Relaxed structures from a DFT study of interstitial F at the coherent twin boundary on (111) in Ir (Fm-3m)

They can include metastable forms and reference structures, such as a clean host or a free molecule. Learned potentials proposed many of the starting structures, and made any amorphous part.

A guest at one site (FIr192), relaxed in r2SCAN:
193
Lattice="8.1569 -4.7094 0 0 9.4187 0 0 0 35.5277" pbc="T T T"
Ir 8.156 -4.709 0.013
Ir 4.079 -2.355 0.015
Ir 6.799 -2.355 0.015
Ir 2.719 0.001 0.013
Ir 5.439 0.001 0.015
Ir 8.156 0.002 0.015
Ir 1.359 2.356 0.013
Ir 4.076 2.354 0.015
Ir 6.796 2.354 0.015
Ir 2.719 4.712 0.015
Ir 5.436 4.71 0.015
Ir 1.359 7.067 0.015
Ir 5.438 -3.139 2.229
Ir 1.359 -0.783 2.227
Ir 4.079 -0.784 2.229
Ir 6.798 -0.784 2.229
Ir 0 1.571 2.227
Ir 2.718 1.571 2.227
Ir 5.437 1.57 2.229
Ir 1.359 3.926 2.229
Ir 4.077 3.925 2.229
Ir 6.796 3.925 2.229
Ir -0.001 6.281 2.229
Ir 2.719 6.281 2.229
Ir 6.798 -3.923 4.445
Ir 2.718 -1.569 4.445
Ir 5.438 -1.569 4.446
Ir 1.359 0.786 4.447
Ir 4.078 0.786 4.445
Ir 6.797 0.786 4.446
Ir 0 3.14 4.445
Ir 2.719 3.14 4.445
Ir 5.438 3.141 4.446
Ir 1.359 5.495 4.446
Ir 4.078 5.495 4.446
Ir 0 7.85 4.445
Ir 4.078 -2.354 6.648
Ir 6.797 -2.354 6.648
Ir 0 0.001 6.649
Ir 2.719 0.001 6.649
Ir 5.438 0.001 6.648
Ir 1.359 2.356 6.649
Ir 4.078 2.356 6.648
Ir 6.797 2.356 6.648
Ir 0 4.711 6.648
Ir 2.719 4.711 6.648
Ir 5.437 4.71 6.648
Ir 1.359 7.065 6.648
Ir 5.438 -3.139 8.871
Ir 1.359 -0.784 8.872
Ir 4.079 -0.784 8.872
Ir 6.797 -0.784 8.871
Ir -0.001 1.571 8.872
Ir 2.719 1.571 8.872
Ir 5.438 1.571 8.871
Ir 1.359 3.926 8.872
Ir 4.078 3.926 8.871
Ir 6.797 3.925 8.872
Ir 0 6.28 8.871
Ir 2.719 6.28 8.871
Ir 4.078 -2.354 11.094
Ir 6.796 -2.353 11.093
Ir 0 0.001 11.093
Ir 2.718 0.001 11.093
Ir 5.438 0.001 11.094
Ir 1.359 2.355 11.093
Ir 4.079 2.356 11.093
Ir 6.797 2.356 11.094
Ir 0 4.71 11.094
Ir 2.719 4.71 11.094
Ir 5.438 4.71 11.094
Ir 1.359 7.064 11.093
Ir 6.797 -3.923 13.295
Ir 2.719 -1.569 13.295
Ir 5.437 -1.569 13.297
Ir 1.359 0.786 13.297
Ir 4.078 0.786 13.295
Ir 6.797 0.786 13.296
Ir 0 3.141 13.295
Ir 2.719 3.141 13.295
Ir 5.438 3.141 13.297
Ir 1.359 5.495 13.297
Ir 4.078 5.495 13.296
Ir 0 7.85 13.295
Ir 5.437 -3.139 15.515
Ir 1.359 -0.782 15.51
Ir 4.078 -0.784 15.514
Ir 6.797 -0.783 15.515
Ir 0.001 1.57 15.51
Ir 2.717 1.57 15.51
Ir 5.439 1.571 15.515
Ir 1.359 3.926 15.514
Ir 4.079 3.926 15.515
Ir 6.797 3.925 15.514
Ir -0.001 6.279 15.515
Ir 2.719 6.279 15.515
Ir 4.078 -2.353 17.73
Ir 6.807 -2.359 17.721
Ir 0.002 0.002 17.728
Ir 2.716 0.002 17.728
Ir 5.436 0.001 17.73
Ir 4.068 2.35 17.721
Ir 1.359 2.353 17.728
Ir 6.798 2.357 17.73
Ir 0 4.709 17.73
Ir 2.718 4.709 17.73
Ir 5.439 4.71 17.73
Ir 1.359 7.076 17.721
Ir 2.722 -1.57 19.942
Ir 5.449 -1.576 19.931
Ir 4.081 0.784 19.942
Ir 6.797 0.786 19.946
Ir 0.001 3.144 19.942
Ir 2.718 3.144 19.942
Ir 5.426 3.134 19.931
Ir 8.153 3.14 19.942
Ir 1.359 5.509 19.931
Ir 4.078 5.495 19.946
Ir 6.795 5.493 19.942
Ir 1.359 0.786 19.962
Ir 4.12 -0.808 22.111
Ir 6.755 3.901 22.111
Ir 1.359 3.974 22.111
Ir 5.448 -3.141 22.163
Ir 1.359 -0.779 22.191
Ir 6.805 -0.791 22.163
Ir 0.004 1.568 22.191
Ir 2.714 1.568 22.191
Ir 5.428 1.568 22.163
Ir 4.071 3.918 22.163
Ir 0.002 6.29 22.163
Ir 2.716 6.29 22.163
Ir 2.995 -0.159 24.298
Ir 1.359 2.675 24.298
Ir 7.88 4.551 24.298
Ir 6.822 -2.368 24.396
Ir 5.508 -0.007 24.387
Ir 8.128 0.066 24.387
Ir 4.054 2.341 24.396
Ir 6.755 2.299 24.387
Ir 5.367 4.702 24.387
Ir 2.747 4.775 24.387
Ir 4.12 7.008 24.387
Ir 1.359 7.093 24.396
F 1.359 0.786 24.988
Ir 6.818 -3.932 26.644
Ir 5.45 -1.576 26.645
Ir 2.715 -1.546 26.644
Ir 4.057 0.777 26.644
Ir 6.797 0.786 26.647
Ir 0.018 3.126 26.644
Ir 2.701 3.126 26.644
Ir 5.426 3.134 26.645
Ir 1.359 5.509 26.645
Ir 4.078 5.495 26.647
Ir 0.003 7.872 26.644
Ir 1.359 0.786 27.007
Ir 6.798 -2.354 28.881
Ir 5.443 0.004 28.89
Ir 8.152 0.004 28.89
Ir 6.797 2.35 28.89
Ir 4.077 2.355 28.881
Ir 2.724 4.713 28.89
Ir 5.433 4.713 28.89
Ir 1.359 7.066 28.881
Ir 4.078 7.059 28.89
Ir 2.757 -0.021 28.967
Ir 1.359 2.4 28.967
Ir 8.118 4.688 28.967
Ir 5.436 -3.138 31.101
Ir 8.15 -3.135 31.118
Ir 4.092 -0.792 31.123
Ir 6.795 -0.783 31.101
Ir 2.726 1.575 31.118
Ir 5.439 1.572 31.101
Ir 1.359 3.941 31.123
Ir 4.08 3.927 31.101
Ir 6.784 3.918 31.123
Ir 0 6.278 31.101
Ir 2.719 6.278 31.101
Ir 1.359 8.627 31.118
Ir 2.721 -1.57 33.326
Ir 5.445 -1.573 33.335
Ir 1.359 0.786 33.33
Ir 4.081 0.784 33.326
Ir 6.797 0.786 33.325
Ir 0 3.144 33.326
Ir 2.719 3.144 33.326
Ir 5.43 3.136 33.335
Ir 8.154 3.139 33.326
Ir 1.359 5.504 33.335
Ir 4.078 5.495 33.325
Ir 6.794 5.494 33.326

A guest at one site (FIr192), relaxed in r2SCAN:
193
Lattice="8.1569 -4.7094 0 0 9.4187 0 0 0 35.5277" pbc="T T T"
Ir 4.078 -2.354 0.012
Ir 6.797 -2.353 0.012
Ir 0 0.001 0.012
Ir 2.719 0.002 0.012
Ir 5.437 0.001 0.012
Ir 1.36 2.355 0.012
Ir 4.077 2.355 0.012
Ir 6.797 2.356 0.012
Ir -0.001 4.71 0.012
Ir 2.719 4.709 0.012
Ir 5.438 4.71 0.012
Ir 1.36 7.065 0.012
Ir 5.438 -3.139 2.227
Ir 1.359 -0.784 2.227
Ir 4.078 -0.784 2.227
Ir 6.797 -0.784 2.226
Ir 0 1.57 2.227
Ir 2.719 1.571 2.226
Ir 5.437 1.57 2.227
Ir 1.359 3.925 2.227
Ir 4.078 3.925 2.227
Ir 6.797 3.925 2.226
Ir 0 6.28 2.227
Ir 2.719 6.28 2.226
Ir 6.797 -3.924 4.443
Ir 2.719 -1.57 4.444
Ir 5.438 -1.569 4.443
Ir 1.36 0.786 4.444
Ir 4.078 0.786 4.444
Ir 6.797 0.785 4.443
Ir -0.001 3.141 4.444
Ir 2.719 3.14 4.444
Ir 5.438 3.141 4.444
Ir 1.359 5.495 4.443
Ir 4.078 5.495 4.443
Ir 0 7.85 4.443
Ir 4.078 -2.354 6.646
Ir 6.797 -2.354 6.646
Ir 0 0.001 6.646
Ir 2.719 0 6.647
Ir 5.438 0.001 6.646
Ir 1.359 2.356 6.647
Ir 4.078 2.356 6.647
Ir 6.797 2.356 6.646
Ir -0.001 4.71 6.646
Ir 2.719 4.71 6.646
Ir 5.438 4.71 6.646
Ir 1.359 7.064 6.646
Ir 5.438 -3.139 8.87
Ir 1.36 -0.784 8.869
Ir 4.078 -0.784 8.869
Ir 6.797 -0.784 8.867
Ir 0 1.571 8.869
Ir 2.719 1.571 8.87
Ir 5.438 1.571 8.869
Ir 1.359 3.925 8.869
Ir 4.079 3.925 8.869
Ir 6.797 3.925 8.867
Ir 0 6.28 8.87
Ir 2.719 6.28 8.867
Ir 8.156 -4.709 11.091
Ir 4.078 -2.354 11.091
Ir 6.797 -2.354 11.091
Ir 2.719 0.001 11.093
Ir 5.438 0 11.091
Ir 1.359 2.355 11.093
Ir 4.078 2.355 11.093
Ir 6.797 2.355 11.091
Ir 0 4.71 11.091
Ir 2.719 4.711 11.091
Ir 5.437 4.71 11.091
Ir 1.359 7.065 11.091
Ir 6.796 -3.924 13.294
Ir 2.719 -1.566 13.294
Ir 5.438 -1.57 13.294
Ir 1.359 0.785 13.295
Ir 4.079 0.785 13.295
Ir 6.798 0.785 13.294
Ir 0.003 3.139 13.294
Ir 2.719 3.141 13.295
Ir 5.435 3.139 13.294
Ir 8.156 3.14 13.294
Ir 1.359 5.496 13.294
Ir 4.078 5.496 13.294
Ir 5.438 -3.139 15.515
Ir 8.154 -3.14 15.514
Ir 4.08 -0.786 15.514
Ir 6.804 -0.788 15.503
Ir 2.719 1.571 15.513
Ir 5.441 1.57 15.514
Ir 1.358 3.928 15.514
Ir 4.079 3.928 15.514
Ir 6.79 3.921 15.503
Ir 0 6.28 15.515
Ir 2.719 6.288 15.503
Ir 1.357 8.632 15.514
Ir 6.795 -2.351 17.735
Ir 2.719 -0.005 17.721
Ir 5.447 -0.005 17.714
Ir 8.153 0.001 17.735
Ir 1.355 2.358 17.721
Ir 4.083 2.358 17.721
Ir 6.799 2.358 17.735
Ir 2.719 4.721 17.714
Ir 5.441 4.71 17.735
Ir 8.147 4.705 17.714
Ir 1.361 7.062 17.735
Ir 4.077 7.062 17.735
Ir 1.316 0.761 19.887
Ir 4.122 0.761 19.887
Ir 2.719 3.19 19.887
Ir 6.793 -3.918 19.957
Ir 5.434 -1.575 19.957
Ir 8.15 -1.565 19.962
Ir 6.801 0.792 19.957
Ir 5.444 3.144 19.962
Ir 1.352 5.495 19.957
Ir 4.085 5.495 19.957
Ir 0.003 7.843 19.957
Ir 2.719 7.842 19.962
Ir 2.719 1.571 21.838
Ir 5.438 -3.139 22.187
Ir 1.375 -0.775 22.195
Ir 4.062 -0.775 22.195
Ir 6.783 -0.776 22.192
Ir 0.016 1.58 22.195
Ir 5.422 1.58 22.195
Ir 1.359 3.907 22.195
Ir 4.078 3.907 22.195
Ir 6.811 3.933 22.192
Ir 0 6.28 22.187
Ir 2.719 6.264 22.192
F 2.719 1.571 23.851
Ir 6.728 -2.348 24.416
Ir 0.022 0.014 24.42
Ir 5.415 0.014 24.42
Ir 8.117 0.058 24.416
Ir 6.867 2.361 24.416
Ir 2.719 4.684 24.42
Ir 5.478 4.767 24.416
Ir 1.33 7.001 24.416
Ir 4.108 7.002 24.416
Ir 2.719 -0.32 24.545
Ir 1.082 2.516 24.545
Ir 4.356 2.516 24.545
Ir 1.361 0.786 26.65
Ir 4.077 0.786 26.65
Ir 2.719 3.139 26.65
Ir 6.8 -3.917 26.669
Ir 5.43 -1.57 26.669
Ir 8.111 -1.543 26.737
Ir 6.794 0.792 26.669
Ir 5.483 3.167 26.737
Ir 1.355 5.489 26.669
Ir 4.082 5.489 26.669
Ir 0.007 7.849 26.669
Ir 2.719 7.797 26.737
Ir 6.792 -2.354 28.911
Ir 0.002 0.002 28.902
Ir 2.719 0.004 28.9
Ir 5.436 0.002 28.902
Ir 8.155 0.005 28.911
Ir 1.362 2.354 28.9
Ir 4.075 2.354 28.9
Ir 6.802 2.355 28.911
Ir 2.719 4.708 28.902
Ir 5.44 4.715 28.911
Ir 1.356 7.061 28.911
Ir 4.081 7.061 28.911
Ir 5.438 -3.139 31.122
Ir 8.155 -3.139 31.108
Ir 4.079 -0.786 31.108
Ir 6.794 -0.782 31.105
Ir 2.719 1.571 31.099
Ir 5.44 1.571 31.108
Ir 1.358 3.927 31.108
Ir 4.079 3.927 31.108
Ir 6.8 3.927 31.105
Ir 0 6.28 31.122
Ir 2.719 6.276 31.105
Ir 1.358 8.633 31.108
Ir 6.799 -3.924 33.328
Ir 2.719 -1.569 33.324
Ir 5.437 -1.567 33.328
Ir 1.36 0.786 33.323
Ir 4.077 0.786 33.323
Ir 6.795 0.785 33.328
Ir 0 3.14 33.324
Ir 2.719 3.139 33.323
Ir 5.438 3.14 33.324
Ir 1.361 5.493 33.328
Ir 4.076 5.493 33.328
Ir 0 7.852 33.328

A guest at one site (FIr192), relaxed in r2SCAN:
193
Lattice="8.1569 -4.7094 0 0 9.4187 0 0 0 35.5277" pbc="T T T"
Ir 4.084 -2.357 0.033
Ir 6.796 -2.351 0.022
Ir 0 0.001 0.023
Ir 2.722 0 0.022
Ir 5.437 0.001 0.026
Ir 1.36 2.359 0.022
Ir 4.072 2.352 0.033
Ir 6.795 2.353 0.022
Ir 0 4.717 0.033
Ir 2.719 4.71 0.026
Ir 5.434 4.71 0.022
Ir 1.361 7.063 0.022
Ir 5.441 -3.141 2.239
Ir 1.359 -0.784 2.237
Ir 4.079 -0.784 2.24
Ir 6.797 -0.783 2.24
Ir 0 1.571 2.237
Ir 2.715 1.569 2.239
Ir 5.437 1.57 2.24
Ir 1.359 3.926 2.24
Ir 4.077 3.925 2.24
Ir 6.797 3.925 2.237
Ir 0 6.284 2.239
Ir 2.719 6.279 2.24
Ir 6.797 -3.923 4.454
Ir 2.719 -1.569 4.455
Ir 5.438 -1.569 4.456
Ir 1.359 0.786 4.454
Ir 4.078 0.786 4.456
Ir 6.797 0.786 4.456
Ir 0 3.141 4.455
Ir 2.718 3.14 4.456
Ir 5.437 3.14 4.455
Ir 1.359 5.496 4.456
Ir 4.078 5.495 4.456
Ir 0 7.85 4.454
Ir 4.078 -2.354 6.659
Ir 6.797 -2.354 6.657
Ir 0 0.001 6.656
Ir 2.718 0.001 6.657
Ir 5.437 0.001 6.658
Ir 1.359 2.355 6.657
Ir 4.078 2.356 6.659
Ir 6.797 2.356 6.657
Ir 0 4.71 6.659
Ir 2.719 4.71 6.658
Ir 5.438 4.71 6.657
Ir 1.359 7.065 6.657
Ir 5.437 -3.138 8.879
Ir 1.358 -0.784 8.879
Ir 4.077 -0.785 8.88
Ir 6.798 -0.784 8.88
Ir 0 1.57 8.879
Ir 2.719 1.571 8.879
Ir 5.437 1.571 8.88
Ir 1.358 3.925 8.88
Ir 4.078 3.925 8.88
Ir 6.798 3.926 8.879
Ir 0 6.28 8.879
Ir 2.719 6.281 8.88
Ir 4.078 -2.354 11.101
Ir 6.797 -2.354 11.102
Ir 0 0.001 11.103
Ir 2.719 0.001 11.102
Ir 5.437 0.001 11.101
Ir 1.359 2.356 11.102
Ir 4.078 2.356 11.101
Ir 6.797 2.355 11.102
Ir 0 4.71 11.101
Ir 2.719 4.71 11.101
Ir 5.437 4.71 11.102
Ir 1.359 7.065 11.102
Ir 6.797 -3.924 13.304
Ir 2.719 -1.569 13.304
Ir 5.437 -1.569 13.303
Ir 1.359 0.786 13.304
Ir 4.078 0.786 13.303
Ir 6.797 0.786 13.303
Ir 0 3.14 13.304
Ir 2.719 3.14 13.303
Ir 5.437 3.14 13.304
Ir 1.359 5.495 13.303
Ir 4.078 5.495 13.303
Ir 0 7.85 13.304
Ir 5.439 -3.139 15.52
Ir 1.359 -0.784 15.521
Ir 4.078 -0.784 15.52
Ir 6.797 -0.784 15.52
Ir 0 1.57 15.521
Ir 2.717 1.57 15.52
Ir 5.438 1.571 15.52
Ir 1.359 3.925 15.52
Ir 4.078 3.926 15.52
Ir 6.797 3.925 15.521
Ir 0 6.281 15.52
Ir 2.718 6.28 15.52
Ir 4.079 -2.354 17.732
Ir 6.797 -2.354 17.734
Ir 0 0.001 17.737
Ir 2.719 0.001 17.734
Ir 5.437 0.001 17.731
Ir 1.359 2.356 17.734
Ir 4.077 2.355 17.732
Ir 6.797 2.356 17.734
Ir 0 4.711 17.732
Ir 2.719 4.71 17.731
Ir 5.437 4.71 17.734
Ir 1.359 7.065 17.734
Ir 2.714 -1.567 19.95
Ir 5.439 -1.57 19.944
Ir 4.076 0.785 19.944
Ir 6.797 0.788 19.944
Ir 0 3.136 19.95
Ir 2.717 3.14 19.944
Ir 5.442 3.143 19.95
Ir 1.359 5.497 19.944
Ir 4.08 5.494 19.944
Ir 6.797 -3.924 19.952
Ir 1.359 0.786 19.952
Ir 0 7.85 19.952
Ir 5.432 -3.135 22.167
Ir 1.364 -0.787 22.173
Ir 4.084 -0.787 22.156
Ir 6.796 -0.777 22.156
Ir 0 1.576 22.173
Ir 2.724 1.574 22.167
Ir 5.432 1.567 22.156
Ir 1.36 3.932 22.156
Ir 4.072 3.922 22.156
Ir 6.792 3.923 22.173
Ir 0 6.273 22.167
Ir 2.724 6.276 22.156
Ir 0 0.001 24.346
Ir 4.063 -2.345 24.377
Ir 6.798 -2.347 24.356
Ir 2.724 -0.004 24.356
Ir 5.437 0.001 24.361
Ir 1.358 2.363 24.356
Ir 4.093 2.364 24.377
Ir 6.79 2.353 24.356
Ir 0 4.693 24.377
Ir 2.719 4.71 24.361
Ir 5.432 4.706 24.356
Ir 1.366 7.062 24.356
Ir 6.477 -3.739 26.576
Ir 2.675 -1.544 26.631
Ir 5.394 -1.503 26.625
Ir 6.761 0.715 26.625
Ir 4.157 0.79 26.625
Ir 1.679 0.971 26.576
Ir 0 3.09 26.631
Ir 2.762 3.207 26.625
Ir 5.481 3.166 26.631
Ir 1.395 5.425 26.625
Ir 3.999 5.499 26.625
Ir 0 7.48 26.576
F 0 0.001 27.151
Ir 6.8 -2.368 28.892
Ir 4.061 -2.344 28.885
Ir 2.705 0.005 28.892
Ir 5.437 0.001 28.897
Ir 1.356 2.341 28.892
Ir 4.095 2.365 28.885
Ir 6.808 2.365 28.892
Ir 0 4.69 28.885
Ir 2.719 4.71 28.897
Ir 5.451 4.715 28.892
Ir 1.348 7.075 28.892
Ir 0 0.001 29.195
Ir 5.429 -3.134 31.098
Ir 4.086 -0.782 31.117
Ir 6.792 -0.778 31.117
Ir 2.726 1.575 31.098
Ir 5.435 1.563 31.117
Ir 1.364 3.931 31.117
Ir 4.07 3.927 31.117
Ir 0 6.271 31.098
Ir 2.721 6.272 31.117
Ir 1.401 -0.808 31.165
Ir 0 1.619 31.165
Ir 6.755 3.901 31.165
Ir 6.793 -3.922 33.338
Ir 2.725 -1.573 33.349
Ir 5.436 -1.569 33.334
Ir 1.363 0.788 33.338
Ir 4.078 0.787 33.334
Ir 6.798 0.785 33.334
Ir 0 3.148 33.349
Ir 2.72 3.14 33.334
Ir 5.431 3.137 33.349
Ir 1.358 5.494 33.334
Ir 4.078 5.497 33.334
Ir 0 7.846 33.338

A guest at one site (FIr192), relaxed in r2SCAN:
193
Lattice="8.1569 -4.7094 0 0 9.4187 0 0 0 35.5277" pbc="T T T"
Ir 4.078 -2.354 0.008
Ir 6.797 -2.354 0.007
Ir -0.001 0.001 0.007
Ir 2.719 0.001 0.007
Ir 5.438 0.001 0.007
Ir 1.359 2.356 0.005
Ir 4.078 2.355 0.007
Ir 6.797 2.356 0.008
Ir 0 4.711 0.007
Ir 2.718 4.711 0.007
Ir 5.437 4.71 0.007
Ir 1.359 7.066 0.007
Ir 5.438 -3.138 2.222
Ir 1.359 -0.784 2.221
Ir 4.078 -0.784 2.222
Ir 6.797 -0.784 2.221
Ir 0 1.571 2.221
Ir 2.718 1.571 2.221
Ir 5.438 1.571 2.222
Ir 1.359 3.925 2.221
Ir 4.078 3.925 2.221
Ir 6.797 3.925 2.222
Ir 0 6.28 2.222
Ir 2.719 6.28 2.222
Ir 6.797 -3.924 4.439
Ir 2.719 -1.569 4.439
Ir 5.437 -1.569 4.439
Ir 1.359 0.786 4.438
Ir 4.078 0.786 4.439
Ir 6.797 0.786 4.439
Ir 0 3.14 4.438
Ir 2.718 3.14 4.438
Ir 5.438 3.141 4.439
Ir 1.359 5.496 4.439
Ir 4.078 5.495 4.439
Ir 0 7.85 4.439
Ir 4.078 -2.354 6.643
Ir 6.797 -2.353 6.642
Ir 0 0.001 6.642
Ir 2.718 0.001 6.642
Ir 5.438 0.001 6.642
Ir 1.359 2.356 6.643
Ir 4.078 2.356 6.642
Ir 6.797 2.356 6.643
Ir -0.001 4.71 6.642
Ir 2.719 4.71 6.642
Ir 5.437 4.71 6.642
Ir 1.359 7.065 6.642
Ir 5.438 -3.138 8.865
Ir 1.359 -0.784 8.864
Ir 4.078 -0.784 8.865
Ir 6.797 -0.784 8.864
Ir 0.001 1.571 8.865
Ir 2.718 1.571 8.865
Ir 5.438 1.571 8.865
Ir 1.359 3.924 8.865
Ir 4.078 3.926 8.864
Ir 6.797 3.926 8.865
Ir 0 6.28 8.865
Ir 2.719 6.28 8.865
Ir 4.078 -2.354 11.087
Ir 6.797 -2.353 11.087
Ir 0 0.001 11.087
Ir 2.718 0.001 11.087
Ir 5.437 0.001 11.088
Ir 8.156 0.001 11.087
Ir 1.359 2.356 11.091
Ir 4.078 2.356 11.087
Ir 6.797 2.356 11.087
Ir 2.719 4.711 11.087
Ir 5.438 4.711 11.088
Ir 1.359 7.065 11.088
Ir 6.797 -3.924 13.291
Ir 2.719 -1.569 13.292
Ir 5.437 -1.569 13.292
Ir 1.359 0.787 13.288
Ir 4.078 0.786 13.291
Ir 6.797 0.787 13.292
Ir 0.001 3.14 13.288
Ir 2.718 3.14 13.288
Ir 5.439 3.14 13.292
Ir 8.156 3.14 13.292
Ir 1.359 5.496 13.291
Ir 4.078 5.496 13.292
Ir 5.438 -3.139 15.511
Ir 1.359 -0.772 15.502
Ir 4.078 -0.783 15.511
Ir 6.807 -0.79 15.502
Ir 0.002 1.572 15.51
Ir 2.716 1.572 15.51
Ir 5.437 1.571 15.511
Ir 1.359 3.923 15.51
Ir 4.068 3.919 15.502
Ir 6.797 3.926 15.511
Ir 0 6.28 15.511
Ir 2.718 6.28 15.511
Ir 4.078 -2.354 17.727
Ir 6.795 -2.355 17.723
Ir 2.721 0 17.723
Ir 5.449 -0.005 17.711
Ir 1.359 2.356 17.744
Ir 4.081 2.355 17.723
Ir 6.797 2.356 17.727
Ir -0.001 4.713 17.723
Ir 2.719 4.713 17.723
Ir 5.426 4.704 17.711
Ir 8.154 4.709 17.723
Ir 1.359 7.078 17.711
Ir 2.716 -1.563 19.943
Ir 5.444 -1.569 19.943
Ir 4.115 0.764 19.89
Ir 6.801 0.781 19.943
Ir 5.431 3.14 19.943
Ir 1.359 5.538 19.89
Ir 4.074 5.49 19.943
Ir 6.76 5.474 19.89
Ir 0.002 7.856 19.943
Ir 1.359 0.791 19.974
Ir 0.004 3.138 19.974
Ir 2.714 3.138 19.974
Ir 7.884 -3.296 22.079
Ir 2.991 1.413 22.079
Ir 1.359 4.24 22.079
Ir 1.359 -0.758 22.19
Ir 4.117 -0.84 22.185
Ir 6.819 -0.797 22.19
Ir 5.506 1.566 22.185
Ir 8.127 1.633 22.185
Ir 4.056 3.913 22.19
Ir 6.758 3.869 22.185
Ir 2.748 6.342 22.185
Ir 5.369 6.275 22.185
F 1.359 2.356 22.801
Ir 8.155 -4.689 24.413
Ir 4.078 -2.354 24.412
Ir 6.813 -2.365 24.413
Ir 2.721 0.02 24.413
Ir 5.451 -0.007 24.413
Ir 4.062 2.344 24.413
Ir 6.797 2.356 24.412
Ir 0.017 4.702 24.413
Ir 2.701 4.702 24.413
Ir 5.424 4.702 24.413
Ir 1.359 7.081 24.413
Ir 1.359 2.356 24.811
Ir 6.798 -3.923 26.654
Ir 2.732 -1.572 26.655
Ir 5.428 -1.579 26.655
Ir 8.089 -1.53 26.738
Ir 1.359 0.708 26.738
Ir 4.077 0.786 26.654
Ir 6.801 0.8 26.655
Ir 5.447 3.13 26.655
Ir 8.143 3.137 26.655
Ir 2.786 3.179 26.738
Ir 1.359 5.494 26.654
Ir 4.074 5.509 26.655
Ir 4.078 -2.354 28.894
Ir 6.788 -2.357 28.905
Ir 2.726 -0.005 28.905
Ir 5.434 0.003 28.889
Ir 8.155 0.01 28.905
Ir 1.359 2.356 28.901
Ir 4.087 2.353 28.905
Ir 6.797 2.356 28.894
Ir 2.72 4.72 28.905
Ir 5.441 4.712 28.889
Ir 8.149 4.704 28.905
Ir 1.359 7.062 28.889
Ir 8.154 -3.14 31.101
Ir 4.082 -0.786 31.105
Ir 6.795 -0.783 31.102
Ir 2.721 1.569 31.101
Ir 5.442 1.569 31.105
Ir 8.156 1.575 31.105
Ir 1.359 3.928 31.101
Ir 4.08 3.927 31.102
Ir 6.794 3.923 31.105
Ir 2.719 6.285 31.105
Ir 5.434 6.279 31.105
Ir 1.359 8.633 31.102
Ir 6.797 -3.924 33.32
Ir 2.719 -1.566 33.322
Ir 5.44 -1.57 33.322
Ir 1.359 0.787 33.317
Ir 4.078 0.786 33.32
Ir 6.799 0.785 33.322
Ir 0 3.14 33.317
Ir 2.718 3.14 33.317
Ir 5.435 3.139 33.322
Ir 1.359 5.496 33.32
Ir 4.076 5.494 33.322
Ir -0.001 7.853 33.322
